Relaxed point defects in CaTa2O6 (Pm-3)

Each is one defect in a periodic cell, named by the atoms that it adds and removes. Nearby atoms may have rearranged, and its site needn't be the most stable one. Unless it was free, the lattice is the bulk crystal's, which may come from another functional.

One interstitial Ag atom (AgCa8O48Ta16), relaxed in r2SCAN with the lattice free:
73
Lattice="-7.6693 -7.6558 0 -0.0936 7.7495 -7.7737 0.0937 -7.7495 -7.7737" pbc="T T T"
O -7.647 -9.2 -13.952
O -3.821 -5.376 -13.931
Ta -5.777 -5.817 -13.629
Ta -1.888 -1.939 -13.617
O -3.857 -2.115 -13.371
O -0.029 1.721 -13.384
O -6.1 -9.866 -11.666
O -2.268 -6.004 -11.666
O -5.592 -5.448 -11.666
Ca -7.567 -4.04 -11.666
Ag -3.809 -3.849 -11.666
O -1.767 -1.621 -11.666
Ca -3.73 -0.198 -11.666
O -5.358 -7.675 -10.064
O -1.528 -3.836 -10.057
O -5.447 0.074 -10.057
O -1.612 3.907 -10.057
O -3.857 -2.115 -9.96
O -0.029 1.721 -9.948
Ta -5.766 -9.609 -9.722
Ta -5.777 -5.817 -9.703
Ta -1.925 -5.781 -9.695
Ta -1.888 -1.939 -9.714
Ta -5.893 -1.841 -9.7
Ta -2.045 1.987 -9.721
O -5.906 -11.543 -9.497
O -2.071 -7.712 -9.501
O -5.997 -3.792 -9.504
O -2.17 0.04 -9.494
O -7.647 -9.2 -9.38
O -3.821 -5.376 -9.401
Ca -4.005 -11.407 -7.774
O -5.428 -9.453 -7.779
Ca -0.183 -7.573 -7.782
O -6.009 -6.123 -7.777
O -1.602 -5.615 -7.774
Ca -4.099 -3.658 -7.784
O -2.178 -2.273 -7.779
O -5.522 -1.703 -7.779
Ca -0.277 0.176 -7.776
O -6.103 1.627 -7.781
O -1.695 2.134 -7.783
O -2.271 5.476 -7.779
O -3.823 -5.377 -6.169
O 0.01 -1.546 -6.173
O -5.903 -11.542 -6.054
O -2.076 -7.71 -6.064
O -6 -3.793 -6.061
O -2.165 0.037 -6.057
Ta -5.8 -9.59 -5.858
Ta -2.018 1.968 -5.863
Ta -5.75 -5.797 -5.821
Ta -1.951 -5.763 -5.837
Ta -1.928 -1.969 -5.824
Ta -5.86 -1.86 -5.836
O -3.863 -2.101 -5.61
O -0.025 1.729 -5.615
O -5.354 -7.676 -5.501
O -1.519 -3.842 -5.5
O -5.451 0.074 -5.494
O -1.622 3.913 -5.501
O -6.083 -9.865 -3.892
O -2.26 -6.028 -3.892
O -5.6 -5.457 -3.892
Ca -7.568 -4.041 -3.892
O -1.772 -1.624 -3.892
Ca -3.725 -0.187 -3.892
O -3.863 -2.101 -2.175
O -0.025 1.729 -2.17
Ta -5.75 -5.797 -1.963
Ta -1.928 -1.969 -1.96
O -3.823 -5.377 -1.615
O 0.01 -1.546 -1.611

One interstitial F atom (Ca8FO48Ta16, charge -1), loosely relaxed in r2SCAN:
73
Lattice="7.7808 7.7808 0 7.7808 0 -7.7808 0 7.7808 -7.7808" pbc="T T T"
Ca 7.8 7.667 -15.374
O 11.673 13.39 -13.755
O 7.794 9.426 -13.683
O 11.672 10.108 -13.688
Ta 9.751 9.711 -13.607
O 7.804 6.132 -13.472
Ta 13.661 13.58 -13.536
O 9.411 11.665 -13.214
O 13.933 11.668 -13.218
O 10.044 6.159 -11.659
O 5.683 9.432 -11.665
O 9.832 9.394 -11.655
O 5.549 6.174 -11.636
Ca 7.768 3.808 -11.44
Ca 11.674 7.841 -11.396
Ca 7.791 11.591 -11.44
O 7.762 5.719 -10.068
F 3.902 8.273 -10.071
O 9.771 11.659 -9.974
O 13.577 11.661 -9.976
O 7.727 9.839 -9.851
Ta 9.694 5.765 -9.691
Ta 5.824 5.865 -9.672
Ta 5.67 9.648 -9.709
O 11.673 9.566 -9.659
Ta 9.642 9.68 -9.691
Ta 13.698 9.689 -9.693
Ta 9.74 13.637 -9.674
O 11.674 5.86 -9.514
O 3.894 5.724 -9.364
O 9.508 7.755 -9.353
O 13.836 7.756 -9.357
O 1.63 7.771 -9.293
O 6.163 7.775 -9.288
Ca 11.661 11.549 -7.97
O 9.717 2.222 -7.763
O 5.827 2.308 -7.766
O 5.843 10.004 -7.765
O 9.731 10.087 -7.765
Ca 11.68 3.998 -7.719
O 9.576 5.516 -7.745
O 6.106 5.594 -7.746
O 5.994 13.306 -7.744
O 9.466 13.37 -7.747
Ca 7.763 7.679 -7.583
O 3.893 5.384 -6.136
O 2.212 7.769 -6.084
O 5.579 7.769 -6.082
O 9.9 7.785 -6.091
O 13.442 7.786 -6.092
O 3.89 2.186 -5.915
O 7.768 9.43 -5.903
Ta 5.868 1.991 -5.827
Ta 1.996 5.811 -5.781
Ta 5.787 5.809 -5.781
Ta 9.683 5.793 -5.757
Ta 5.809 9.717 -5.824
Ta 9.694 9.772 -5.827
O 7.762 6.129 -5.689
O 1.608 3.893 -5.424
O 6.177 3.892 -5.425
Ca 11.672 7.795 -4.423
O 5.524 6.157 -3.877
O 10.018 6.172 -3.855
O 5.731 9.396 -3.876
O 9.88 9.428 -3.885
O 1.845 3.892 -2.255
O 7.803 5.718 -2.283
O 5.934 3.891 -2.247
O 0.054 2.056 -2.066
Ta 2.101 1.862 -1.927
Ta 5.869 5.77 -1.911
O 3.886 2.659 -1.699

One interstitial F atom (Ca8FO48Ta16, charge +1), loosely relaxed in r2SCAN:
73
Lattice="7.7808 7.7808 0 7.7808 0 -7.7808 0 7.7808 -7.7808" pbc="T T T"
Ca 11.692 11.849 -15.39
Ta 9.768 9.705 -13.695
Ta 13.621 13.651 -13.589
O 9.807 11.638 -13.4
O 13.406 11.685 -13.438
O 7.77 5.59 -13.234
O 8.493 9.484 -12.127
O 10.033 6.245 -11.671
O 6.012 9.554 -11.739
O 13.274 13.977 -11.694
O 9.857 9.411 -11.632
Ca 11.748 7.9 -11.495
Ca 3.854 7.892 -11.429
O 9.421 11.622 -10.089
O 13.895 11.665 -10.109
O 11.653 9.777 -10.007
O 7.764 6.05 -9.897
Ta 5.817 5.802 -9.772
Ta 9.718 5.809 -9.755
Ta 5.831 9.749 -9.696
Ta 13.597 9.767 -9.677
Ta 9.72 13.562 -9.745
O 5.637 7.781 -9.552
O 2.102 7.772 -9.527
O 13.444 7.781 -9.541
Ta 9.742 9.752 -9.536
O 11.659 13.253 -9.497
O 7.764 1.709 -9.394
O 9.849 7.776 -9.411
O 7.78 9.476 -9.357
Ca 7.753 7.546 -7.962
O 10.07 2.325 -7.814
O 6.015 5.637 -7.811
O 9.513 5.583 -7.794
O 5.5 10.088 -7.821
O 13.185 10.088 -7.815
O 6.048 13.43 -7.791
O 9.524 13.388 -7.788
O 10.115 10.141 -7.739
Ca 3.893 4.121 -7.569
F 7.712 2.114 -6.58
O 1.63 7.787 -6.243
O 6.136 7.796 -6.214
O 9.406 7.796 -6.225
O 13.935 7.803 -6.2
O 11.658 5.945 -6.107
O 3.886 5.966 -6.064
O 7.768 10.004 -6.028
Ta 5.684 1.894 -5.851
Ta 5.811 9.711 -5.866
Ta 1.922 5.878 -5.794
Ta 5.843 5.881 -5.83
Ta 9.714 5.883 -5.833
Ta 9.656 9.717 -5.812
O 5.721 3.875 -5.67
O 3.886 9.36 -5.674
O 2.13 3.903 -5.594
O 11.64 9.322 -5.575
O 7.773 5.65 -5.511
Ca 7.707 3.899 -3.966
Ca 7.748 11.492 -4.023
O 5.547 6.15 -3.909
O 10.018 6.158 -3.908
O 6.01 9.525 -3.933
O 9.477 9.507 -3.91
O 3.874 2.032 -2.256
O 1.64 3.887 -2.33
O 6.089 3.885 -2.286
O 7.774 6.01 -2.133
Ta 5.813 5.812 -1.957
Ta 1.931 1.976 -1.913
O 3.878 5.499 -1.705
Ca 7.767 7.6 -0.181

One interstitial F atom (Ca8FO48Ta16, atomic moments summing to 0.9 μB), loosely relaxed in r2SCAN:
73
Lattice="7.7808 7.7808 0 7.7808 0 -7.7808 0 7.7808 -7.7808" pbc="T T T"
O 7.783 9.402 -13.898
O 11.672 13.317 -13.778
Ta 9.708 9.735 -13.629
Ta 13.641 13.586 -13.563
O 7.8 6.077 -13.394
O 11.672 9.888 -13.405
O 9.421 11.645 -13.263
O 13.924 11.645 -13.265
Ca 11.672 8.006 -11.821
O 5.815 9.41 -11.656
O 9.578 9.458 -11.656
O 5.526 6.155 -11.626
O 10.1 6.181 -11.625
O 10.037 13.938 -11.625
Ca 7.74 3.783 -11.449
Ca 7.826 11.565 -11.449
O 7.771 5.694 -10.047
F 3.891 8.337 -9.983
O 11.672 9.468 -9.896
O 9.801 11.665 -9.945
O 13.544 11.665 -9.948
O 7.846 2.126 -9.673
Ta 9.727 5.841 -9.718
Ta 5.827 5.874 -9.698
Ta 5.734 9.649 -9.724
Ta 9.685 9.691 -9.697
Ta 13.661 9.693 -9.697
O 7.718 9.908 -9.673
Ta 9.737 13.655 -9.698
O 3.892 5.772 -9.361
O 11.672 5.78 -9.387
O 1.601 7.772 -9.297
O 6.183 7.772 -9.297
O 9.461 7.775 -9.332
O 13.884 7.776 -9.333
Ca 11.672 11.69 -7.94
O 9.981 2.244 -7.765
O 5.638 2.306 -7.771
Ca 11.672 3.959 -7.779
O 5.582 10.023 -7.765
O 9.927 10.086 -7.77
O 6.084 5.607 -7.722
O 9.498 5.588 -7.737
O 6.066 13.37 -7.738
O 9.482 13.389 -7.722
Ca 7.792 7.547 -7.613
Ca 7.773 15.328 -7.613
O 3.891 5.371 -6.079
O 9.916 7.763 -6.06
O 13.428 7.762 -6.06
O 7.781 9.402 -6.116
O 2.203 7.751 -6.017
O 5.579 7.75 -6.017
Ta 5.86 1.99 -5.854
Ta 9.703 9.771 -5.853
Ta 1.98 5.806 -5.773
Ta 5.803 5.805 -5.773
Ta 9.704 5.806 -5.782
Ta 5.854 9.735 -5.849
O 3.891 2.108 -5.749
O 7.764 6.077 -5.613
O 1.601 3.864 -5.415
O 6.182 3.863 -5.414
Ca 11.672 7.828 -4.363
O 9.747 9.41 -3.875
O 5.985 9.456 -3.876
O 5.463 6.18 -3.845
O 7.792 5.694 -2.266
O 1.858 3.909 -2.225
O 5.925 3.909 -2.224
Ta 2.051 1.869 -1.943
O 3.893 2.733 -1.95
Ta 5.836 5.843 -1.937

One O vacancy (Ca8O47Ta16, charge +2), loosely relaxed in r2SCAN:
71
Lattice="7.7808 7.7808 0 7.7808 0 -7.7808 0 7.7808 -7.7808" pbc="T T T"
O 6.121 7.849 -13.79
O 9.431 7.85 -13.801
Ta 9.915 9.767 -13.689
Ta 13.656 13.659 -13.562
O 7.78 5.725 -13.137
O 10.065 9.475 -11.727
O 13.259 9.616 -11.667
O 9.966 13.684 -11.656
O 13.222 13.881 -11.675
Ca 11.538 15.53 -11.548
O 6.144 3.923 -10.022
O 9.418 3.921 -10.045
O 7.78 9.445 -9.963
O 7.779 6.134 -9.934
O 9.468 11.659 -9.865
Ta 9.744 5.827 -9.752
Ta 5.829 9.713 -9.797
Ta 9.734 9.713 -9.801
O 6.088 11.66 -9.847
Ta 5.818 5.831 -9.745
Ta 13.607 9.801 -9.728
Ta 9.743 13.65 -9.719
O 2.212 7.804 -9.637
O 5.559 7.784 -9.6
O 9.974 7.782 -9.567
O 13.346 7.805 -9.648
O 3.887 5.525 -9.411
O 11.672 5.532 -9.417
O 3.893 10.058 -9.393
O 11.666 10.054 -9.394
Ca 7.801 7.746 -8.077
O 6.22 2.032 -7.772
O 9.342 2.044 -7.774
O 6.141 5.809 -7.784
O 9.427 5.766 -7.787
O 6.147 9.722 -7.767
O 9.42 9.754 -7.767
Ca 4.371 11.721 -7.771
Ca 11.178 11.711 -7.77
O 6.088 13.545 -7.746
O 9.469 13.532 -7.746
O 3.91 9.947 -6.249
O 11.648 9.94 -6.245
O 3.877 5.584 -6.102
O 11.681 5.591 -6.099
Ta 5.644 1.986 -5.908
Ta 5.831 5.812 -5.884
Ta 9.727 5.808 -5.884
O 9.955 7.746 -5.87
Ta 1.903 5.877 -5.782
O 5.575 7.749 -5.829
Ta 5.903 9.68 -5.836
Ta 9.654 9.68 -5.833
O 5.953 11.646 -5.716
O 9.605 11.648 -5.694
O 6.209 3.794 -5.603
O 9.345 3.788 -5.585
O 7.778 5.995 -5.561
O 7.778 9.575 -5.436
Ca 7.772 11.585 -3.964
O 5.503 1.713 -3.947
O 2.305 1.812 -3.888
O 5.603 5.887 -3.873
O 2.341 6.122 -3.895
Ca 7.772 4.253 -3.818
Ca 4.045 7.75 -3.781
O 7.78 9.494 -2.195
O 7.78 6.083 -2.111
Ta 1.955 2.019 -1.95
Ta 5.821 5.872 -1.935
Ca 7.785 7.834 -0.144

One O vacancy (Ca8O47Ta16), loosely relaxed in r2SCAN:
71
Lattice="7.7808 7.7808 0 7.7808 0 -7.7808 0 7.7808 -7.7808" pbc="T T T"
Ca 11.661 11.827 -15.393
Ta 9.719 9.704 -13.651
Ta 13.627 13.643 -13.586
O 9.818 11.657 -13.419
O 13.416 11.671 -13.409
O 7.78 5.559 -13.231
Ca 7.777 11.472 -11.85
O 5.501 6.203 -11.685
O 10.057 6.203 -11.684
O 6.087 9.544 -11.666
O 9.474 9.546 -11.665
Ca 3.884 7.934 -11.425
Ca 11.674 7.934 -11.425
O 9.39 11.685 -10.066
O 13.943 11.683 -10.096
O 11.676 9.887 -9.966
O 7.78 6.116 -9.884
Ta 5.833 5.815 -9.755
Ta 9.726 5.816 -9.754
Ta 5.856 9.761 -9.708
Ta 9.704 9.762 -9.708
Ta 13.628 9.764 -9.723
Ta 9.725 13.595 -9.748
O 2.168 7.794 -9.542
O 5.619 7.794 -9.535
O 9.942 7.795 -9.535
O 13.392 7.794 -9.543
O 11.671 13.254 -9.479
O 7.78 1.673 -9.395
O 7.781 9.46 -9.288
Ca 7.78 7.564 -7.926
Ca 7.782 15.398 -7.932
O 5.592 2.299 -7.773
O 9.967 2.3 -7.773
O 6.05 5.636 -7.799
O 9.511 5.636 -7.799
O 5.48 10.084 -7.78
O 10.079 10.087 -7.779
O 6.045 13.427 -7.79
O 9.516 13.428 -7.79
Ca 3.898 4.046 -7.612
O 1.604 7.788 -6.184
O 6.136 7.782 -6.21
O 9.423 7.783 -6.209
O 13.957 7.788 -6.187
O 3.895 5.916 -6.106
O 11.664 5.915 -6.106
O 7.78 9.962 -6.006
Ta 5.842 1.918 -5.871
Ta 5.819 9.7 -5.873
Ta 9.739 9.703 -5.875
Ta 1.933 5.865 -5.805
Ta 5.843 5.87 -5.808
Ta 9.716 5.874 -5.807
O 2.143 3.891 -5.625
O 5.741 3.875 -5.641
O 7.78 5.631 -5.459
O 3.875 9.331 -5.53
O 11.688 9.335 -5.529
Ca 7.778 11.451 -4.069
O 5.504 6.185 -3.904
O 10.054 6.188 -3.903
O 6.056 9.529 -3.903
O 9.505 9.531 -3.903
O 1.616 3.903 -2.314
O 6.167 3.903 -2.286
O 3.884 2.105 -2.185
O 7.779 6.121 -2.095
Ta 5.834 5.815 -1.967
Ta 1.931 1.983 -1.942
O 3.888 5.472 -1.698

One O vacancy (Ca8O47Ta16, charge +2), relaxed in HSE06:
71
Lattice="7.7808 7.7808 0 7.7808 0 -7.7808 0 7.7808 -7.7808" pbc="T T T"
O 6.095 7.845 -13.772
O 9.456 7.846 -13.785
Ta 9.919 9.762 -13.687
Ta 13.653 13.659 -13.565
O 7.779 5.716 -13.172
O 10.054 9.494 -11.722
O 13.279 9.623 -11.666
O 9.949 13.672 -11.655
O 13.239 13.861 -11.676
Ca 11.538 15.526 -11.549
O 6.126 3.921 -9.996
O 9.434 3.919 -10.022
O 7.78 9.479 -9.952
O 7.78 6.106 -9.919
O 9.489 11.66 -9.852
Ta 5.829 9.713 -9.794
Ta 9.734 9.714 -9.799
O 6.071 11.66 -9.833
Ta 5.818 5.834 -9.742
Ta 9.745 5.83 -9.749
O 2.194 7.801 -9.655
O 13.366 7.801 -9.667
Ta 13.607 9.795 -9.729
Ta 9.742 13.652 -9.721
O 5.578 7.785 -9.624
O 9.954 7.783 -9.591
O 3.887 5.541 -9.423
O 11.673 5.547 -9.431
O 3.89 10.042 -9.402
O 11.669 10.037 -9.403
Ca 7.8 7.746 -8.075
O 6.198 2.008 -7.769
O 9.365 2.02 -7.771
O 6.116 5.829 -7.782
O 9.452 5.786 -7.785
O 6.127 9.704 -7.763
O 9.437 9.737 -7.763
Ca 4.354 11.726 -7.777
Ca 11.194 11.717 -7.776
O 6.066 13.563 -7.748
O 9.493 13.552 -7.747
O 3.91 9.941 -6.232
O 11.646 9.935 -6.229
O 3.881 5.593 -6.088
O 11.677 5.599 -6.084
Ta 5.638 1.982 -5.905
Ta 5.829 5.817 -5.879
Ta 9.728 5.813 -5.88
Ta 1.906 5.877 -5.785
O 5.59 7.75 -5.812
O 9.939 7.748 -5.849
Ta 5.902 9.683 -5.835
Ta 9.654 9.684 -5.833
O 5.939 11.646 -5.732
O 9.617 11.647 -5.712
O 6.192 3.79 -5.622
O 9.359 3.783 -5.603
O 7.778 5.979 -5.588
O 7.778 9.592 -5.459
Ca 7.771 11.597 -3.951
O 5.516 1.734 -3.942
O 2.288 1.82 -3.888
O 5.619 5.875 -3.873
O 2.326 6.102 -3.897
Ca 7.772 4.243 -3.823
Ca 4.044 7.747 -3.78
O 7.781 9.517 -2.176
O 7.782 6.062 -2.099
Ta 1.956 2.014 -1.952
Ta 5.823 5.873 -1.938
Ca 7.785 7.828 -0.137

One O vacancy (Ca8O47Ta16, charge +1, atomic moments summing to 0.4 μB), loosely relaxed in HSE06:
71
Lattice="7.7808 7.7808 0 7.7808 0 -7.7808 0 7.7808 -7.7808" pbc="T T T"
O 6.026 7.805 -13.78
O 9.51 7.807 -13.821
Ta 9.792 9.748 -13.652
Ta 13.646 13.65 -13.575
O 7.781 5.71 -13.185
O 10.026 9.478 -11.707
O 13.312 9.634 -11.659
O 9.989 13.735 -11.66
O 13.247 13.827 -11.673
O 6.146 3.924 -9.967
O 9.426 3.917 -10.034
O 7.781 6.123 -9.911
O 7.781 9.44 -9.879
O 6.097 11.653 -9.867
O 9.469 11.656 -9.927
Ta 9.743 5.833 -9.757
Ta 5.831 9.71 -9.774
Ta 9.729 9.717 -9.784
Ta 5.817 5.846 -9.738
O 5.516 7.785 -9.669
O 13.377 7.795 -9.65
Ta 13.614 9.789 -9.726
Ta 9.752 13.644 -9.73
O 2.204 7.795 -9.629
O 9.978 7.782 -9.584
O 11.676 10.041 -9.428
O 11.672 13.28 -9.406
Ca 7.834 7.743 -7.998
O 6.192 2.013 -7.779
O 9.384 2.045 -7.786
O 9.465 5.772 -7.79
O 6.127 5.903 -7.781
O 6.084 9.694 -7.766
O 9.5 9.799 -7.772
O 6.073 13.524 -7.759
O 9.485 13.505 -7.762
Ca 4.252 11.715 -7.746
Ca 11.264 11.675 -7.741
O 11.706 9.919 -6.151
O 3.85 9.953 -6.175
O 3.876 5.586 -6.113
O 11.683 5.618 -6.093
Ta 5.772 1.983 -5.878
Ta 5.815 5.846 -5.871
Ta 9.729 5.818 -5.869
O 9.942 7.765 -5.901
Ta 1.915 5.864 -5.797
O 5.524 7.77 -5.789
Ta 5.849 9.688 -5.839
Ta 9.695 9.686 -5.827
O 1.841 3.863 -5.683
O 6.125 3.871 -5.659
O 5.93 11.639 -5.727
O 9.425 3.859 -5.601
O 7.777 6.025 -5.598
O 7.772 9.575 -5.546
Ca 7.76 11.571 -3.974
O 2.268 1.799 -3.888
O 5.569 1.756 -3.924
Ca 7.754 4.154 -3.88
O 5.602 5.901 -3.873
O 2.329 6.104 -3.901
Ca 4.024 7.775 -3.775
Ca 11.586 7.773 -3.815
O 7.787 9.507 -2.176
O 7.79 6.057 -2.112
Ta 1.96 2.003 -1.946
Ta 5.832 5.859 -1.939
O 3.896 5.529 -1.656
O 3.889 2.285 -1.637
Ca 7.788 7.839 -0.102

One O vacancy (Ca8O47Ta16), loosely relaxed in HSE06:
71
Lattice="7.7808 7.7808 0 7.7808 0 -7.7808 0 7.7808 -7.7808" pbc="T T T"
Ca 11.664 11.818 -15.393
Ta 9.72 9.705 -13.649
Ta 13.626 13.639 -13.585
O 9.808 11.655 -13.449
O 13.424 11.675 -13.438
O 7.78 5.565 -13.262
Ca 7.778 11.486 -11.831
O 5.522 6.175 -11.683
O 10.039 6.174 -11.683
O 6.066 9.573 -11.672
O 9.492 9.573 -11.672
Ca 3.886 7.917 -11.45
Ca 11.672 7.917 -11.45
O 13.922 11.682 -10.068
O 11.676 9.86 -9.956
O 9.415 11.685 -10.046
O 7.78 6.09 -9.858
Ta 5.832 5.813 -9.747
Ta 9.727 5.813 -9.747
Ta 5.852 9.755 -9.713
Ta 9.707 9.754 -9.714
Ta 13.627 9.755 -9.726
Ta 9.725 13.594 -9.74
O 2.149 7.794 -9.562
O 5.637 7.794 -9.557
O 9.922 7.793 -9.558
O 13.409 7.795 -9.561
O 11.67 13.275 -9.483
O 7.78 1.684 -9.415
O 7.779 9.469 -9.329
Ca 7.779 7.583 -7.915
Ca 7.781 15.412 -7.912
O 5.602 2.276 -7.77
O 9.959 2.276 -7.771
O 6.027 5.657 -7.797
O 9.531 5.655 -7.797
O 5.5 10.063 -7.784
O 10.059 10.063 -7.784
O 9.533 13.449 -7.789
O 6.025 13.45 -7.789
Ca 3.896 4.037 -7.611
O 6.155 0.008 -6.161
O 1.627 7.789 -6.162
O 6.128 7.783 -6.184
O 9.434 7.783 -6.184
O 3.896 5.911 -6.08
O 11.663 5.911 -6.08
O 7.78 9.95 -5.987
Ta 5.838 1.92 -5.867
Ta 5.819 9.703 -5.87
Ta 9.737 9.706 -5.872
Ta 1.933 5.862 -5.805
Ta 5.845 5.87 -5.808
Ta 9.715 5.873 -5.808
O 2.134 3.894 -5.657
O 5.751 3.875 -5.668
O 7.78 5.628 -5.491
O 3.886 9.359 -5.539
O 11.674 9.362 -5.539
Ca 7.779 11.462 -4.051
O 5.526 6.162 -3.903
O 10.035 6.161 -3.903
O 6.046 9.559 -3.903
O 9.512 9.558 -3.903
O 1.638 3.901 -2.288
O 6.144 3.904 -2.263
O 3.883 2.079 -2.176
O 7.78 6.099 -2.07
Ta 5.835 5.814 -1.959
Ta 1.932 1.974 -1.946
O 3.889 5.495 -1.702

One interstitial Cu atom (Ca8CuO48Ta16, charge +3), loosely relaxed in r2SCAN:
73
Lattice="7.7808 7.7808 0 7.7808 0 -7.7808 0 7.7808 -7.7808" pbc="T T T"
Ca 15.559 15.337 -15.336
O 11.672 13.274 -13.851
Ta 9.718 9.746 -13.666
Ta 13.601 13.593 -13.546
O 7.776 6.063 -13.446
O 11.672 9.865 -13.382
O 9.445 11.668 -13.277
O 13.898 11.667 -13.276
O 5.496 6.225 -11.654
O 9.495 9.43 -11.717
O 6.033 9.566 -11.723
O 10.012 6.197 -11.641
Ca 7.729 11.464 -11.643
Cu 11.673 11.61 -10.417
O 11.672 9.719 -10.181
O 9.869 11.652 -10.209
O 13.479 11.652 -10.212
O 7.791 5.505 -10.082
O 3.892 9.255 -10.047
O 7.818 2.271 -9.651
Ta 9.761 5.798 -9.701
Ta 5.969 5.915 -9.724
Ta 9.58 9.611 -9.727
Ta 13.761 9.61 -9.728
Ta 5.773 9.715 -9.736
O 7.745 10.054 -9.652
Ta 9.594 13.694 -9.724
O 11.674 13.277 -9.578
O 11.673 6.02 -9.436
O 6.194 7.791 -9.41
O 9.391 7.766 -9.388
Ca 11.672 4.013 -7.877
O 10.013 10.083 -7.881
O 13.327 10.082 -7.882
O 6.007 5.629 -7.816
O 9.509 5.62 -7.773
O 5.497 10.046 -7.829
O 6.059 13.402 -7.773
O 9.559 13.409 -7.815
Ca 7.786 7.558 -7.555
Ca 3.889 3.97 -7.55
O 7.783 1.73 -6.264
O 7.78 9.51 -6.264
O 2.112 7.787 -6.108
O 5.669 7.787 -6.107
O 9.917 7.788 -6.083
O 13.426 7.787 -6.087
O 3.892 5.625 -6.001
Ta 5.861 1.96 -5.919
Ta 5.847 9.746 -5.887
Ta 9.7 9.742 -5.918
Ta 9.742 5.813 -5.766
Ta 5.838 5.85 -5.751
O 3.89 2.115 -5.727
Ta 1.945 5.851 -5.749
O 7.788 6.064 -5.666
O 1.711 3.907 -5.601
O 6.074 3.907 -5.604
Ca 11.672 7.966 -4.221
Ca 3.89 7.938 -4.131
O 5.551 6.195 -3.861
O 10.067 6.225 -3.872
O 6.068 9.428 -3.937
O 9.531 9.566 -3.941
Ca 7.833 11.47 -3.86
O 7.773 5.502 -2.302
O 2.241 3.886 -2.168
O 5.538 3.885 -2.168
Ta 2.009 1.934 -1.955
Ta 5.803 5.797 -1.92
O 6.176 7.765 -1.61
O 9.372 7.791 -1.628
O 2.283 2.267 -0.047

One interstitial Cu atom (Ca8CuO48Ta16, charge +2, atomic moments summing to 1 μB), loosely relaxed in r2SCAN:
73
Lattice="7.7808 7.7808 0 7.7808 0 -7.7808 0 7.7808 -7.7808" pbc="T T T"
O 11.673 13.267 -13.855
Ta 9.714 9.75 -13.655
Ta 13.606 13.604 -13.555
O 7.776 6.083 -13.455
O 11.672 9.871 -13.365
O 9.435 11.67 -13.275
O 13.909 11.67 -13.276
O 5.494 6.22 -11.665
O 10.022 6.2 -11.653
O 9.502 9.427 -11.719
O 6.032 9.548 -11.719
Ca 7.75 11.478 -11.577
Cu 11.673 11.605 -10.608
O 9.821 11.648 -10.222
O 13.524 11.648 -10.221
O 7.791 5.552 -10.08
O 11.673 9.594 -10.125
O 3.89 9.283 -10.05
Ta 9.745 5.813 -9.713
Ta 5.92 5.886 -9.718
Ta 9.628 9.633 -9.716
Ta 13.716 9.633 -9.718
Ta 5.784 9.708 -9.72
Ta 9.642 13.665 -9.718
O 7.817 2.214 -9.64
O 7.746 9.994 -9.639
O 11.672 13.364 -9.547
O 11.672 5.992 -9.447
O 1.63 7.776 -9.397
O 6.152 7.776 -9.398
O 9.41 7.774 -9.379
O 13.936 7.773 -9.383
O 5.556 2.327 -7.865
Ca 11.671 4.031 -7.902
O 10.007 10.11 -7.865
O 6.027 5.601 -7.806
O 9.51 5.619 -7.776
O 5.489 10.056 -7.819
O 6.057 13.404 -7.776
O 9.538 13.384 -7.806
Ca 3.892 3.992 -7.651
Ca 7.782 7.56 -7.59
Ca 7.78 15.339 -7.589
O 7.785 1.712 -6.265
O 7.779 9.493 -6.267
O 2.126 7.783 -6.113
O 5.657 7.782 -6.114
O 9.926 7.793 -6.087
O 13.417 7.793 -6.088
O 3.891 5.578 -6.024
Ta 5.864 1.975 -5.899
Ta 5.851 9.75 -5.876
Ta 9.699 9.757 -5.898
Ta 1.947 5.848 -5.762
Ta 5.836 5.848 -5.763
Ta 9.739 5.823 -5.774
O 3.891 2.127 -5.721
O 7.788 6.083 -5.676
O 1.672 3.907 -5.565
O 6.113 3.906 -5.567
Ca 11.672 7.97 -4.203
Ca 3.891 7.946 -4.108
O 5.54 6.198 -3.872
O 10.069 6.222 -3.884
O 6.064 9.428 -3.939
O 9.533 9.548 -3.938
Ca 7.815 11.48 -3.796
O 7.772 5.55 -2.3
O 2.205 3.885 -2.176
O 5.575 3.885 -2.175
Ta 1.996 1.926 -1.939
Ta 5.818 5.812 -1.932
O 2.29 2.276 -0.039
